Relaxed structures: Pnnm CuSe2(101) on P-4m2 CdZnTe2(001) [zincblende (100)]

1 cell of CuSe2(101) on 2 of CdZnTe2(001), with [10-1] along [110]; the film is strained by +1.1% and +0.3% in the plane and −0.7% along its normal. The learned potential PET-MAD placed the film on the substrate, for up to three pairs of terminations. DFT then relaxed up to 6 Å on each side of the interface, with the rest of the substrate held and the rest of the film rigid, and the same atoms of each slab alone.

The strained slab of Pnnm CuSe2(101) alone (8 Cu and 16 Se atoms), relaxed in r2SCAN+rVV10:
24
Lattice="4.4305 4.4305 0 -4.4305 4.4305 0 0 0 24" pbc="T T F"
Se 2.66 4.309 6.958
Se -2.842 5.38 6.958
Cu -0.594 1.939 7.698
Cu -0.781 6.557 7.697
Se -2.869 3.231 7.958
Se 0.512 4.282 7.959
Se -0.207 1.464 10.066
Se -1.253 6.941 10.066
Cu -3.443 3.617 10.449
Cu 0.9 3.707 10.447
Se -1.316 4.832 11.076
Se 2.116 5.833 11.078
Se 1.332 3.012 12.934
Se 0.296 8.474 12.941
Cu -1.971 5.247 13.552
Cu 2.537 5.182 13.556
Se -0.789 2.991 13.937
Se 0.273 6.351 13.937
Se 2.921 4.583 16.067
Se -2.565 5.632 16.068
Cu -0.422 2.481 16.291
Cu -0.233 6.718 16.292
Se -2.604 3.481 17.053
Se 0.769 4.542 17.051
